Relaxed structures from a DFT study of SiMe3(OEt) adsorbed on bare Cu(111)

They can include metastable forms and reference structures, such as a clean host or a free molecule. Learned potentials proposed many of the starting structures, and made any amorphous part.

A slab (C5Cu108H14OSi), relaxed in r2SCAN+rVV10 with the first 54 atoms held:
129
Lattice="13.0813 0 0 -6.5407 11.3288 0 0 0 30" pbc="T T F"
Cu 2.907 0 5
Cu 7.267 0 5
Cu 11.628 0 5
Cu 0.727 1.259 5
Cu 5.087 1.259 5
Cu 9.448 1.259 5
Cu -1.454 2.518 5
Cu 2.907 2.518 5
Cu 7.267 2.518 5
Cu 0.727 3.776 5
Cu 5.087 3.776 5
Cu 9.448 3.776 5
Cu -1.454 5.035 5
Cu 2.907 5.035 5
Cu 7.267 5.035 5
Cu -3.634 6.294 5
Cu 0.727 6.294 5
Cu 5.087 6.294 5
Cu -1.454 7.553 5
Cu 2.907 7.553 5
Cu 7.267 7.553 5
Cu -3.634 8.811 5
Cu 0.727 8.811 5
Cu 5.087 8.811 5
Cu -5.814 10.07 5
Cu -1.454 10.07 5
Cu 2.907 10.07 5
Cu 1.454 0 7.056
Cu 5.814 0 7.056
Cu 10.174 0 7.056
Cu -0.727 1.259 7.056
Cu 3.634 1.259 7.056
Cu 7.994 1.259 7.056
Cu 1.454 2.518 7.056
Cu 5.814 2.518 7.056
Cu 10.174 2.518 7.056
Cu -0.727 3.776 7.056
Cu 3.634 3.776 7.056
Cu 7.994 3.776 7.056
Cu -2.907 5.035 7.056
Cu 1.454 5.035 7.056
Cu 5.814 5.035 7.056
Cu -0.727 6.294 7.056
Cu 3.634 6.294 7.056
Cu 7.994 6.294 7.056
Cu -2.907 7.553 7.056
Cu 1.454 7.553 7.056
Cu 5.814 7.553 7.056
Cu -5.087 8.811 7.056
Cu -0.727 8.811 7.056
Cu 3.634 8.811 7.056
Cu -2.907 10.07 7.056
Cu 1.454 10.07 7.056
Cu 5.814 10.07 7.056
Cu 2.173 1.246 9.099
Cu 6.532 1.243 9.098
Cu 10.89 1.245 9.094
Cu -0.009 2.501 9.092
Cu 4.355 2.503 9.098
Cu 8.714 2.501 9.094
Cu -2.179 3.777 9.13
Cu 2.176 3.764 9.091
Cu 6.533 3.759 9.095
Cu -0.021 5.023 9.127
Cu 4.358 5.021 9.096
Cu 8.713 5.021 9.095
Cu -2.179 6.27 9.131
Cu 2.175 6.28 9.093
Cu 6.533 6.282 9.096
Cu -0.007 7.544 9.095
Cu 4.354 7.54 9.098
Cu 8.714 7.541 9.096
Cu -2.188 8.799 9.096
Cu 2.173 8.799 9.099
Cu 6.531 8.801 9.096
Cu -4.37 10.061 9.097
Cu -0.009 10.058 9.098
Cu 4.351 10.057 9.099
Cu -2.189 11.315 9.1
Cu 2.171 11.313 9.099
Cu 6.53 11.315 9.097
Cu 0.717 1.231 11.134
Cu 5.077 1.238 11.139
Cu 9.434 1.234 11.136
Cu 2.903 2.494 11.137
Cu 7.252 2.494 11.136
Cu 11.616 2.48 11.123
Cu 0.732 3.74 11.106
Cu 9.424 3.747 11.122
Cu 5.075 3.755 11.14
Cu 2.903 5.016 11.125
Cu 7.245 5.011 11.124
Cu 0.729 6.292 11.116
Cu 5.074 6.274 11.138
Cu 9.421 6.279 11.123
Cu 2.902 7.537 11.136
Cu 7.246 7.539 11.128
Cu -1.46 7.552 11.131
Cu -3.646 8.8 11.129
Cu 0.719 8.8 11.139
Cu 5.074 8.794 11.139
Cu -1.464 10.056 11.141
Cu 2.895 10.051 11.141
Cu 7.255 10.051 11.138
Cu -3.645 11.309 11.14
Cu 0.715 11.31 11.141
Cu 5.074 11.305 11.139
Cu -1.469 5.021 11.284
H 0.387 3.813 13.243
H 8.76 5.983 13.361
H 1.096 6.197 13.632
O -1.266 4.964 13.656
H 9.327 3.031 13.758
C -0.008 4.411 14.083
H -3.246 7.212 14.052
C 9.335 6.262 14.254
C 0.97 5.494 14.462
C 9.765 3.249 14.738
H 1.948 5.058 14.681
Si -2.543 4.942 14.758
H 10.497 2.464 14.947
H -0.165 3.703 14.905
H 8.605 6.429 15.053
H 0.629 6.054 15.333
H 8.967 3.169 15.481
C -1.908 5.347 16.467
H -1.511 6.363 16.516
H -1.136 4.662 16.824
H -2.742 5.289 17.171

A slab (C5Cu108H14OSi), relaxed in r2SCAN+rVV10 with the first 54 atoms held:
129
Lattice="13.0813 0 0 -6.5407 11.3288 0 0 0 30" pbc="T T F"
Cu 2.907 0 5
Cu 7.267 0 5
Cu 11.628 0 5
Cu 0.727 1.259 5
Cu 5.087 1.259 5
Cu 9.448 1.259 5
Cu -1.454 2.518 5
Cu 2.907 2.518 5
Cu 7.267 2.518 5
Cu 0.727 3.776 5
Cu 5.087 3.776 5
Cu 9.448 3.776 5
Cu -1.454 5.035 5
Cu 2.907 5.035 5
Cu 7.267 5.035 5
Cu -3.634 6.294 5
Cu 0.727 6.294 5
Cu 5.087 6.294 5
Cu -1.454 7.553 5
Cu 2.907 7.553 5
Cu 7.267 7.553 5
Cu -3.634 8.811 5
Cu 0.727 8.811 5
Cu 5.087 8.811 5
Cu -5.814 10.07 5
Cu -1.454 10.07 5
Cu 2.907 10.07 5
Cu 1.454 0 7.056
Cu 5.814 0 7.056
Cu 10.174 0 7.056
Cu -0.727 1.259 7.056
Cu 3.634 1.259 7.056
Cu 7.994 1.259 7.056
Cu 1.454 2.518 7.056
Cu 5.814 2.518 7.056
Cu 10.174 2.518 7.056
Cu -0.727 3.776 7.056
Cu 3.634 3.776 7.056
Cu 7.994 3.776 7.056
Cu -2.907 5.035 7.056
Cu 1.454 5.035 7.056
Cu 5.814 5.035 7.056
Cu -0.727 6.294 7.056
Cu 3.634 6.294 7.056
Cu 7.994 6.294 7.056
Cu -2.907 7.553 7.056
Cu 1.454 7.553 7.056
Cu 5.814 7.553 7.056
Cu -5.087 8.811 7.056
Cu -0.727 8.811 7.056
Cu 3.634 8.811 7.056
Cu -2.907 10.07 7.056
Cu 1.454 10.07 7.056
Cu 5.814 10.07 7.056
Cu 2.174 1.246 9.096
Cu 6.535 1.247 9.096
Cu 10.895 1.245 9.098
Cu -0.008 2.505 9.099
Cu 4.351 2.506 9.093
Cu 8.716 2.503 9.097
Cu 2.17 3.767 9.096
Cu 6.533 3.764 9.096
Cu 10.892 3.76 9.098
Cu -0.01 5.02 9.096
Cu 4.352 5.025 9.096
Cu 8.711 5.018 9.097
Cu -2.193 6.277 9.089
Cu 2.174 6.283 9.097
Cu 6.533 6.28 9.099
Cu -0.007 7.539 9.093
Cu 4.355 7.54 9.099
Cu 8.714 7.537 9.094
Cu -2.182 8.813 9.128
Cu 2.175 8.8 9.094
Cu 6.533 8.797 9.1
Cu -4.372 10.056 9.094
Cu -0.023 10.058 9.129
Cu 4.357 10.057 9.098
Cu -2.182 11.302 9.13
Cu 2.174 11.314 9.096
Cu 6.533 11.316 9.099
Cu 0.711 1.241 11.139
Cu 9.443 1.242 11.137
Cu 5.08 1.255 11.117
Cu 2.888 2.503 11.124
Cu 7.261 2.506 11.132
Cu 11.616 2.497 11.139
Cu 0.713 3.757 11.14
Cu 5.077 3.767 11.128
Cu 9.437 3.757 11.141
Cu -1.467 5.008 11.135
Cu 2.895 5.016 11.138
Cu 7.256 5.016 11.141
Cu 0.718 6.266 11.129
Cu 5.076 6.275 11.139
Cu 9.431 6.269 11.132
Cu -1.469 7.51 11.102
Cu 2.901 7.53 11.137
Cu 7.252 7.53 11.139
Cu -3.666 8.789 11.122
Cu 0.731 8.782 11.118
Cu 5.076 8.791 11.14
Cu 2.901 10.05 11.135
Cu 7.249 10.05 11.14
Cu -3.662 11.309 11.126
Cu 0.73 11.321 11.129
Cu 5.075 11.309 11.14
Cu -1.46 10.056 11.292
H -1.888 7.905 13.272
H 4.794 1.773 13.395
H 0.612 8.099 13.617
O -1.423 9.859 13.639
H 7.539 0.534 13.68
H 3.367 0.972 14.069
C -1.452 8.493 14.095
C 4.405 1.245 14.275
C -0.085 7.957 14.45
H -0.15 6.884 14.649
C 7.248 0.201 14.684
Si -1.101 11.1 14.737
H -2.146 8.41 14.937
H 1.349 10.686 14.945
H 4.409 1.969 15.096
H 0.331 8.446 15.332
H 7.471 1.024 15.37
C -1.609 10.544 16.446
H -2.675 10.306 16.49
H -1.052 9.68 16.813
H 5.108 0.037 17.145

A slab (C5Cu108H14OSi), relaxed in r2SCAN+rVV10 with the first 54 atoms held:
129
Lattice="13.0813 0 0 -6.5407 11.3288 0 0 0 30" pbc="T T F"
Cu 2.907 0 5
Cu 7.267 0 5
Cu 11.628 0 5
Cu 0.727 1.259 5
Cu 5.087 1.259 5
Cu 9.448 1.259 5
Cu -1.454 2.518 5
Cu 2.907 2.518 5
Cu 7.267 2.518 5
Cu 0.727 3.776 5
Cu 5.087 3.776 5
Cu 9.448 3.776 5
Cu -1.454 5.035 5
Cu 2.907 5.035 5
Cu 7.267 5.035 5
Cu -3.634 6.294 5
Cu 0.727 6.294 5
Cu 5.087 6.294 5
Cu -1.454 7.553 5
Cu 2.907 7.553 5
Cu 7.267 7.553 5
Cu -3.634 8.811 5
Cu 0.727 8.811 5
Cu 5.087 8.811 5
Cu -5.814 10.07 5
Cu -1.454 10.07 5
Cu 2.907 10.07 5
Cu 1.454 0 7.056
Cu 5.814 0 7.056
Cu 10.174 0 7.056
Cu -0.727 1.259 7.056
Cu 3.634 1.259 7.056
Cu 7.994 1.259 7.056
Cu 1.454 2.518 7.056
Cu 5.814 2.518 7.056
Cu 10.174 2.518 7.056
Cu -0.727 3.776 7.056
Cu 3.634 3.776 7.056
Cu 7.994 3.776 7.056
Cu -2.907 5.035 7.056
Cu 1.454 5.035 7.056
Cu 5.814 5.035 7.056
Cu -0.727 6.294 7.056
Cu 3.634 6.294 7.056
Cu 7.994 6.294 7.056
Cu -2.907 7.553 7.056
Cu 1.454 7.553 7.056
Cu 5.814 7.553 7.056
Cu -5.087 8.811 7.056
Cu -0.727 8.811 7.056
Cu 3.634 8.811 7.056
Cu -2.907 10.07 7.056
Cu 1.454 10.07 7.056
Cu 5.814 10.07 7.056
Cu 2.17 1.241 9.096
Cu 6.533 1.245 9.097
Cu 10.893 1.248 9.098
Cu -0.007 2.503 9.098
Cu 4.351 2.504 9.094
Cu 8.717 2.506 9.097
Cu 2.173 3.762 9.094
Cu 6.534 3.762 9.098
Cu 10.895 3.764 9.1
Cu -0.007 5.021 9.099
Cu 4.36 5.035 9.13
Cu 8.715 5.024 9.096
Cu -2.185 6.28 9.099
Cu 2.169 6.28 9.094
Cu 6.519 6.28 9.129
Cu -0.008 7.541 9.099
Cu 4.359 7.526 9.126
Cu 8.717 7.537 9.094
Cu -2.186 8.797 9.098
Cu 2.173 8.8 9.095
Cu 6.535 8.799 9.094
Cu -4.366 10.055 9.097
Cu -0.008 10.057 9.099
Cu 4.35 10.061 9.09
Cu -2.19 11.312 9.095
Cu 2.171 11.319 9.098
Cu 6.532 11.317 9.097
Cu 0.715 1.239 11.141
Cu 5.075 1.228 11.127
Cu 9.438 1.238 11.139
Cu 2.889 2.492 11.126
Cu 7.264 2.49 11.129
Cu 11.617 2.498 11.139
Cu 5.078 3.741 11.121
Cu 0.711 3.753 11.137
Cu 9.441 3.754 11.14
Cu -1.464 5.015 11.14
Cu 2.88 5.012 11.125
Cu 7.272 5.007 11.129
Cu 0.708 6.274 11.137
Cu 9.441 6.274 11.137
Cu -1.465 7.533 11.14
Cu 2.877 7.536 11.12
Cu 7.273 7.542 11.12
Cu -3.639 8.794 11.137
Cu 0.712 8.794 11.14
Cu 5.075 8.815 11.105
Cu -1.465 10.049 11.139
Cu 2.891 10.055 11.131
Cu 7.261 10.059 11.131
Cu -3.645 11.308 11.139
Cu 0.715 11.308 11.139
Cu 5.076 11.317 11.136
Cu 5.079 6.268 11.282
H 4.805 8.462 13.241
H 4.757 3.258 13.375
H 2.324 5.026 13.731
O 5.124 6.476 13.658
H 7.253 8.083 13.671
H 6.325 3.735 14.049
C 5.159 7.849 14.087
C 5.254 3.677 14.26
C 6.551 8.267 14.49
C 2.697 5.329 14.717
H 6.57 9.337 14.711
Si 4.557 5.325 14.754
H 2.284 6.32 14.929
H 4.438 8.012 14.896
H 5.109 2.953 15.067
H 6.896 7.719 15.367
H 2.286 4.631 15.451
C 5.171 5.732 16.47
H 6.259 5.658 16.534
H 4.875 6.722 16.821
H 4.754 5.003 17.171

The free adsorbate (C5H14OSi), relaxed in r2SCAN+rVV10:
21
C5H14OSi
Si -0.84 0.052 0.004
C -0.298 0.463 1.745
H -1.132 0.368 2.446
H 0.493 -0.208 2.09
H 0.078 1.486 1.813
C -1.532 -1.683 -0.026
H -0.796 -2.42 0.302
H -1.854 -1.96 -1.033
H -2.396 -1.771 0.636
C -2.091 1.279 -0.614
H -1.681 2.291 -0.606
H -2.391 1.049 -1.638
H -2.989 1.275 0.007
C 2.758 0.431 -0.416
C 1.66 -0.52 -0.846
O 0.437 0.175 -1.037
H 2.876 1.225 -1.154
H 2.519 0.888 0.545
H 3.708 -0.099 -0.32
H 1.922 -0.999 -1.795
H 1.545 -1.324 -0.104

A slab (C5Cu108H14OSi), relaxed in rev-vdW-DF2 with the first 54 atoms held:
129
Lattice="13.2553 0 0 -6.6277 11.4794 0 0 0 30.399" pbc="T T F"
Cu 2.946 0 5.066
Cu 7.364 0 5.066
Cu 11.783 0 5.066
Cu 0.737 1.276 5.066
Cu 5.155 1.276 5.066
Cu 9.574 1.276 5.066
Cu -1.473 2.551 5.066
Cu 2.946 2.551 5.066
Cu 7.364 2.551 5.066
Cu 0.737 3.826 5.066
Cu 5.155 3.826 5.066
Cu 9.574 3.826 5.066
Cu -1.473 5.102 5.066
Cu 2.946 5.102 5.066
Cu 7.364 5.102 5.066
Cu -3.682 6.378 5.066
Cu 0.737 6.378 5.066
Cu 5.155 6.378 5.066
Cu -1.473 7.654 5.066
Cu 2.946 7.654 5.066
Cu 7.364 7.654 5.066
Cu -3.682 8.928 5.066
Cu 0.737 8.928 5.066
Cu 5.155 8.928 5.066
Cu -5.891 10.204 5.066
Cu -1.473 10.204 5.066
Cu 2.946 10.204 5.066
Cu 1.473 0 7.15
Cu 5.891 0 7.15
Cu 10.309 0 7.15
Cu -0.737 1.276 7.15
Cu 3.682 1.276 7.15
Cu 8.1 1.276 7.15
Cu 1.473 2.551 7.15
Cu 5.891 2.551 7.15
Cu 10.309 2.551 7.15
Cu -0.737 3.826 7.15
Cu 3.682 3.826 7.15
Cu 8.1 3.826 7.15
Cu -2.946 5.102 7.15
Cu 1.473 5.102 7.15
Cu 5.891 5.102 7.15
Cu -0.737 6.378 7.15
Cu 3.682 6.378 7.15
Cu 8.1 6.378 7.15
Cu -2.946 7.654 7.15
Cu 1.473 7.654 7.15
Cu 5.891 7.654 7.15
Cu -5.155 8.928 7.15
Cu -0.737 8.928 7.15
Cu 3.682 8.928 7.15
Cu -2.946 10.204 7.15
Cu 1.473 10.204 7.15
Cu 5.891 10.204 7.15
Cu 2.199 1.258 9.218
Cu 6.617 1.256 9.218
Cu 11.033 1.257 9.214
Cu -0.011 2.53 9.212
Cu 4.409 2.533 9.218
Cu 8.827 2.53 9.214
Cu 2.202 3.809 9.212
Cu 6.617 3.806 9.216
Cu 11.043 3.82 9.241
Cu -0.021 5.085 9.239
Cu 4.412 5.084 9.216
Cu 8.825 5.083 9.213
Cu -2.212 6.352 9.24
Cu 2.201 6.36 9.213
Cu 6.617 6.361 9.216
Cu -0.009 7.639 9.214
Cu 4.409 7.636 9.218
Cu 8.827 7.638 9.213
Cu -2.22 8.912 9.216
Cu 2.199 8.911 9.219
Cu 6.616 8.914 9.216
Cu -4.43 10.19 9.217
Cu -0.011 10.188 9.218
Cu 4.407 10.187 9.219
Cu -2.22 11.462 9.219
Cu 2.197 11.46 9.219
Cu 6.615 11.462 9.217
Cu 0.722 1.243 11.285
Cu 5.14 1.248 11.289
Cu 9.556 1.246 11.287
Cu 2.935 2.521 11.287
Cu 7.346 2.522 11.287
Cu 11.766 2.512 11.275
Cu 0.733 3.787 11.258
Cu 5.139 3.799 11.29
Cu 9.548 3.793 11.273
Cu 2.935 5.075 11.277
Cu 7.341 5.072 11.278
Cu 0.73 6.364 11.268
Cu 5.138 6.351 11.289
Cu 9.546 6.354 11.265
Cu -1.485 7.64 11.282
Cu 2.934 7.629 11.286
Cu 7.34 7.63 11.279
Cu -3.698 8.908 11.279
Cu 0.723 8.908 11.289
Cu 5.138 8.903 11.289
Cu -1.489 10.181 11.291
Cu 2.929 10.178 11.29
Cu 7.347 10.178 11.288
Cu -3.698 11.453 11.29
Cu 0.721 11.453 11.29
Cu 5.138 11.45 11.289
Cu -1.494 5.081 11.395
H 0.331 3.85 13.486
H 9.037 6.194 13.595
H 1.15 6.195 13.919
H 9.441 3.18 14
O -1.272 5.05 13.979
C -0.026 4.438 14.359
H -3.182 7.374 14.44
C 9.539 6.418 14.553
C 1.007 5.477 14.743
H 1.977 4.994 14.943
C 9.848 3.373 15.007
Si -2.565 5.044 15.071
H 10.544 2.553 15.244
H -0.183 3.707 15.173
H 8.744 6.556 15.304
H 0.701 6.038 15.638
H 9.011 3.322 15.721
C -1.936 5.389 16.806
H -1.477 6.387 16.877
H -1.202 4.648 17.156
H -2.784 5.364 17.508

A slab (C5Cu108H14OSi), relaxed in vdW-DF2 with the first 54 atoms held:
129
Lattice="13.7917 0 0 -6.8958 11.9439 0 0 0 31.629" pbc="T T F"
Cu 3.065 0 5.271
Cu 7.662 0 5.271
Cu 12.259 0 5.271
Cu 0.766 1.327 5.271
Cu 5.363 1.327 5.271
Cu 9.961 1.327 5.271
Cu -1.533 2.655 5.271
Cu 3.065 2.655 5.271
Cu 7.662 2.655 5.271
Cu 0.767 3.981 5.271
Cu 5.363 3.981 5.271
Cu 9.961 3.981 5.271
Cu -1.533 5.308 5.271
Cu 3.065 5.308 5.271
Cu 7.662 5.308 5.271
Cu -3.831 6.636 5.271
Cu 0.766 6.636 5.271
Cu 5.363 6.636 5.271
Cu -1.533 7.963 5.271
Cu 3.065 7.963 5.271
Cu 7.662 7.963 5.271
Cu -3.831 9.289 5.271
Cu 0.767 9.289 5.271
Cu 5.363 9.289 5.271
Cu -6.13 10.617 5.271
Cu -1.533 10.617 5.271
Cu 3.065 10.617 5.271
Cu 1.533 0 7.439
Cu 6.13 0 7.439
Cu 10.726 0 7.439
Cu -0.766 1.327 7.439
Cu 3.831 1.327 7.439
Cu 8.428 1.327 7.439
Cu 1.533 2.655 7.439
Cu 6.13 2.655 7.439
Cu 10.726 2.655 7.439
Cu -0.766 3.981 7.439
Cu 3.831 3.981 7.439
Cu 8.428 3.981 7.439
Cu -3.065 5.308 7.439
Cu 1.533 5.308 7.439
Cu 6.13 5.308 7.439
Cu -0.767 6.636 7.439
Cu 3.831 6.636 7.439
Cu 8.428 6.636 7.439
Cu -3.065 7.963 7.439
Cu 1.533 7.963 7.439
Cu 6.13 7.963 7.439
Cu -5.363 9.289 7.439
Cu -0.767 9.289 7.439
Cu 3.831 9.289 7.439
Cu -3.065 10.617 7.439
Cu 1.533 10.617 7.439
Cu 6.13 10.617 7.439
Cu 2.283 1.299 9.589
Cu 6.88 1.298 9.589
Cu 11.475 1.298 9.586
Cu -0.017 2.623 9.583
Cu 4.583 2.626 9.589
Cu 9.179 2.624 9.586
Cu 2.286 3.953 9.583
Cu 6.88 3.951 9.588
Cu 11.481 3.959 9.6
Cu -0.021 5.281 9.598
Cu 4.585 5.28 9.588
Cu 9.178 5.279 9.585
Cu -2.31 6.604 9.599
Cu 2.285 6.608 9.585
Cu 6.88 6.608 9.588
Cu -0.016 7.937 9.586
Cu 4.582 7.935 9.589
Cu 9.178 7.937 9.586
Cu -2.315 9.262 9.588
Cu 2.283 9.262 9.59
Cu 6.879 9.263 9.588
Cu -4.614 10.591 9.588
Cu -0.016 10.589 9.589
Cu 4.581 10.588 9.59
Cu -2.315 11.916 9.59
Cu 2.282 11.914 9.59
Cu 6.879 11.915 9.588
Cu 0.743 1.281 11.748
Cu 9.936 1.283 11.748
Cu 3.045 2.61 11.748
Cu 7.637 2.611 11.749
Cu 12.235 2.605 11.738
Cu 0.751 3.93 11.724
Cu 9.933 3.935 11.738
Cu 3.045 5.266 11.741
Cu 7.635 5.265 11.745
Cu 0.75 6.602 11.733
Cu 9.93 6.595 11.732
Cu -1.553 7.928 11.746
Cu 3.044 7.922 11.748
Cu 7.635 7.922 11.745
Cu 5.339 9.248 11.75
Cu -3.855 9.251 11.745
Cu 7.638 10.575 11.75
Cu 5.34 1.285 11.75
Cu 5.34 3.939 11.751
Cu -1.557 5.27 11.794
Cu 5.34 6.593 11.75
Cu 0.744 9.251 11.751
Cu -1.556 10.576 11.751
Cu 3.041 10.575 11.751
Cu -3.855 11.902 11.75
Cu 0.743 11.902 11.751
Cu 5.339 11.901 11.751
H 0.349 4.051 14.255
H 9.777 6.503 14.381
H 10.004 3.418 14.665
H 1.245 6.361 14.725
O -1.201 5.264 14.877
C 0.063 4.601 15.16
C -3.653 6.618 15.408
C 1.141 5.621 15.523
H -3.127 7.575 15.469
C 10.374 3.531 15.689
H 2.105 5.12 15.655
H 11.042 2.688 15.892
Si -2.537 5.188 15.907
H -0.059 3.861 15.96
H 9.26 6.672 16.059
H 9.517 3.443 16.364
H 0.891 6.145 16.448
C -1.983 5.387 17.706
H -1.474 6.343 17.861
H -1.305 4.59 18.023
H -2.849 5.361 18.373
